Relaxed surfaces of K4Al3Si3O12 (P-43n)

Miller indices refer to the conventional cell with roughly a = 9.2 Å. A slab's termination, or an adsorbate's site, needn't be the most stable one. Unless it was free, the lattice is the bulk crystal's, which may come from another functional.

A (110) slab (12 Al, 16 K, 48 O and 12 Si atoms, net moment 3.7 μB), relaxed in r2SCAN:
88
Lattice="9.2722 0 0 0 13.1129 0 0 0 28.6729" pbc="T T F"
K 1.889 1.592 7.48
K 6.525 4.964 7.48
O 0.114 0.104 8.839
O 4.75 6.452 8.839
O 8.026 2.275 9.939
O 3.39 4.281 9.939
Al 4.682 7.848 10.025
O 3.327 8.946 9.989
O 7.963 10.723 9.989
Al 0.046 11.821 10.025
Si 9.265 1.234 10.057
Si 4.629 5.323 10.057
O 1.412 2.041 10.175
O 6.048 4.516 10.175
K 1.664 6.589 10.155
K 6.3 13.081 10.155
O 6.169 8.695 10.323
O 1.533 10.975 10.323
Al 2.423 3.242 10.99
Al 7.059 3.314 10.99
Si 2.461 9.847 11.039
Si 7.097 9.822 11.039
O 9.018 0.079 11.216
O 4.382 6.478 11.216
O 6.078 2.185 11.885
O 1.442 4.371 11.885
O 1.581 8.771 11.887
O 6.217 10.898 11.887
O 8.027 9.042 12.128
O 3.391 10.627 12.128
O 3.415 2.379 12.151
O 8.052 4.178 12.151
O 4.64 0.055 12.404
O 0.004 6.501 12.404
K 6.631 6.608 12.359
K 1.994 13.061 12.359
Si 4.774 1.656 12.672
Si 0.138 4.901 12.672
Al 0.169 8.219 12.712
Al 4.805 11.45 12.712
O 4.952 1.983 14.252
K 7.713 2.394 14.307
K 3.077 4.162 14.307
O 0.316 4.574 14.252
O 0.316 8.539 14.421
K 3.077 8.951 14.366
K 7.713 10.718 14.366
O 4.952 11.13 14.421
Al 4.805 1.663 15.961
Al 0.169 4.894 15.961
Si 0.138 8.212 16.001
Si 4.774 11.457 16.001
K 1.994 0.052 16.314
K 6.631 6.505 16.314
O 0.004 6.612 16.269
O 4.64 13.058 16.269
O 3.391 2.486 16.545
O 8.027 4.071 16.545
O 8.052 8.935 16.522
O 3.415 10.734 16.522
O 6.217 2.215 16.786
O 1.581 4.342 16.786
O 1.442 8.742 16.787
O 6.078 10.928 16.787
O 4.382 6.635 17.457
O 9.018 13.034 17.457
Si 2.461 3.266 17.634
Si 7.097 3.29 17.634
Al 7.059 9.799 17.683
Al 2.423 9.871 17.683
O 1.533 2.138 18.35
O 6.169 4.418 18.35
K 6.3 0.032 18.518
K 1.664 6.524 18.518
O 6.048 8.597 18.498
O 1.412 11.072 18.498
Al 0.046 1.292 18.648
Al 4.682 5.264 18.648
Si 4.629 7.79 18.616
Si 9.265 11.879 18.616
O 7.963 2.39 18.684
O 3.327 4.166 18.684
O 3.39 8.832 18.734
O 8.026 10.838 18.734
O 4.75 6.661 19.834
O 0.114 13.009 19.834
K 6.525 8.149 21.193
K 1.889 11.521 21.193

A (110) slab (12 Al, 16 K, 48 O and 12 Si atoms), relaxed in r2SCAN with the first 32 atoms held:
88
Lattice="9.2722 0 0 0 13.1129 0 0 0 27.0951" pbc="T T F"
Al 0 1.639 11.058
Al 4.636 4.917 11.058
Si 4.636 8.196 11.058
Si 0 11.474 11.058
O 4.847 8.509 12.636
O 0.211 11.161 12.636
K 2.922 2.424 12.697
K 7.558 4.132 12.697
K 7.558 8.98 12.697
K 2.922 10.689 12.697
O 0.211 1.952 12.759
O 4.847 4.604 12.759
Si 0 1.639 14.336
Si 4.636 4.917 14.336
Al 4.636 8.196 14.336
Al 0 11.474 14.336
O 9.062 0.061 14.65
O 4.426 6.495 14.65
O 7.935 2.42 14.82
O 3.299 4.136 14.82
O 3.212 9.038 14.881
O 7.848 10.631 14.881
K 6.35 0 15.121
O 1.337 2.123 15.118
O 5.973 4.434 15.118
K 1.714 6.556 15.121
O 6.06 8.74 15.179
O 1.424 10.929 15.179
Al 2.318 3.278 15.976
Al 6.954 3.278 15.976
Si 2.318 9.835 15.976
Si 6.954 9.835 15.976
Al 4.628 1.727 7.762
Al 9.264 4.83 7.762
Si 9.246 8.144 7.836
Si 4.61 11.525 7.836
O 4.444 0.001 8.193
O 9.08 6.555 8.193
O 7.852 8.869 8.249
O 3.216 10.8 8.249
O 3.122 2.434 8.312
O 7.758 4.122 8.312
K 1.706 0.037 8.396
K 6.342 6.52 8.396
O 1.231 8.701 8.709
O 5.867 10.968 8.709
O 5.904 2.263 8.844
O 1.267 4.294 8.844
Si 2.3 3.217 9.445
Si 6.936 3.339 9.445
Al 6.943 9.794 9.394
Al 2.307 9.875 9.394
K 6.501 0.033 9.985
K 1.865 6.523 9.985
O 1.509 2.076 10.315
O 6.145 4.48 10.315
O 6.015 8.618 10.316
O 1.379 11.051 10.316
O 7.885 2.53 10.512
O 3.249 4.026 10.512
O 3.332 9.024 10.551
O 7.968 10.645 10.551
O 4.368 6.62 10.762
O 9.004 13.049 10.762
O 1.393 8.697 16.639
O 6.029 10.972 16.639
O 5.951 2.079 16.715
O 1.315 4.478 16.715
K 6.523 6.603 16.844
K 1.887 13.066 16.844
O 7.832 8.979 17.018
O 3.196 10.69 17.018
O 3.275 2.321 17.053
O 7.911 4.236 17.053
O 4.488 0.035 17.428
O 9.124 6.522 17.428
Si 4.669 1.649 17.679
Si 0.033 4.908 17.679
Al 0.059 8.285 17.756
Al 4.695 11.385 17.756
O 4.862 2.198 19.153
O 0.226 4.359 19.153
O 0.25 8.895 19.312
O 4.886 10.775 19.312
K 7.283 2.98 19.452
K 2.647 3.576 19.452
K 2.647 9.59 19.652
K 7.283 10.08 19.652

A (210) slab (18 Al, 24 K, 72 O and 18 Si atoms, net moment 3.1 μB), relaxed in r2SCAN with the first 69 atoms held:
132
Lattice="9.2722 0 0 0 20.7334 0 0 0 30.6326" pbc="T T F"
O 4.426 4.822 12.167
K 1.714 11.673 12.153
O 5.973 6.926 12.375
O 0.211 20.493 12.602
K 2.922 0.226 12.693
O 3.212 14.104 12.71
O 3.299 7.114 12.752
O 6.06 13.727 12.898
Si 4.636 6.22 12.963
Al 0 16.587 12.963
O 1.337 9.118 13.106
K 7.558 1.847 13.233
O 7.848 15.615 13.214
O 7.935 8.742 13.294
O 4.847 2.275 13.441
O 1.424 15.803 13.59
K 6.35 11.133 13.774
O 9.062 18.101 13.798
Si 0 9.33 14
Si 2.318 14.513 14
Si 6.954 14.513 14
Si 0 19.697 14
O 9.062 10.926 14.202
K 6.35 17.894 14.226
O 1.424 13.223 14.41
O 4.847 6.018 14.559
O 7.935 20.285 14.706
K 7.558 6.446 14.767
O 7.848 13.412 14.786
O 1.337 19.908 14.894
Si 4.636 2.073 15.037
Al 0 12.44 15.037
O 6.06 15.3 15.102
O 3.299 1.179 15.248
K 2.922 8.067 15.307
O 3.212 14.923 15.29
O 0.211 8.534 15.398
O 5.973 1.368 15.625
O 4.426 3.471 15.833
K 1.714 17.353 15.847
Al 2.318 0 16.073
Al 6.954 0 16.073
Al 4.636 5.183 16.073
Al 4.636 15.55 16.073
K 1.714 3.38 16.3
O 4.426 17.262 16.314
O 5.973 19.366 16.522
O 0.211 12.199 16.749
K 2.922 12.666 16.84
O 3.212 5.81 16.857
O 3.299 19.554 16.898
O 6.06 5.434 17.045
Al 0 8.293 17.11
Si 4.636 18.66 17.11
O 1.337 0.825 17.253
O 7.935 0.448 17.441
O 7.848 7.322 17.36
K 7.558 14.287 17.38
O 4.847 14.715 17.587
O 1.424 7.51 17.737
K 6.35 2.84 17.92
O 9.062 9.807 17.945
Si 0 1.037 18.147
Si 2.318 6.22 18.147
Si 6.954 6.22 18.147
Si 0 11.403 18.147
O 9.062 2.633 18.349
K 6.35 9.6 18.373
O 1.424 4.93 18.556
Al 4.615 0.902 7.856
K 1.84 19.735 8.085
O 0.205 8.348 8.531
K 2.631 9.192 8.465
K 6.826 19.171 8.462
O 3.296 1.74 8.66
K 7.229 9.724 8.693
O 6.073 1.203 8.803
O 8.017 17.051 9.032
O 7.729 3.27 9.061
O 1.473 17.511 9.089
O 4.825 10.421 9.22
Al 9.179 4.102 9.284
O 9.075 5.776 9.402
O 1.376 3.336 9.532
Si 0.011 7.394 9.777
Si 0.036 17.626 9.782
Si 2.336 2.06 9.904
Si 6.928 2.065 9.857
O 8.996 19.26 10.026
K 6.334 5.473 10.136
O 1.48 0.737 10.281
K 7.325 15.194 10.466
O 7.881 7.776 10.555
O 7.962 1.13 10.667
K 2.691 16.118 10.72
O 1.295 7.415 10.799
Si 4.635 10.357 10.792
O 6.014 2.856 10.947
Al 9.271 20.724 10.875
O 3.245 9.522 11.124
O 3.146 2.508 11.242
O 0.156 16.839 11.267
O 5.939 9.668 11.528
O 4.421 11.792 11.593
K 1.77 4.965 11.821
Al 4.618 3.108 11.938
Al 2.31 8.292 11.909
Al 6.943 8.308 11.92
Al 4.643 13.49 11.897
O 4.679 12.205 18.744
O 4.813 18.495 18.687
O 7.836 5.099 18.887
O 7.887 11.956 18.875
O 1.385 11.688 19.009
Si 4.671 13.909 18.976
Al 0.004 4.151 19.214
O 6.001 7.06 19.177
O 4.128 9.324 19.245
K 7.168 19.479 19.37
O 0.166 0.181 19.487
O 3.173 6.66 19.454
K 2.571 19.96 19.479
Al 6.348 12.169 19.727
O 3.195 13.896 19.662
Al 2.911 12.135 19.771
O 6.053 13.916 19.843
Al 4.518 7.64 19.87
K 1.485 8.853 20.165
Si 4.501 9.973 20.735
O 5.923 10.81 20.71
O 3.294 11.036 21.051
O 4.583 8.519 21.463
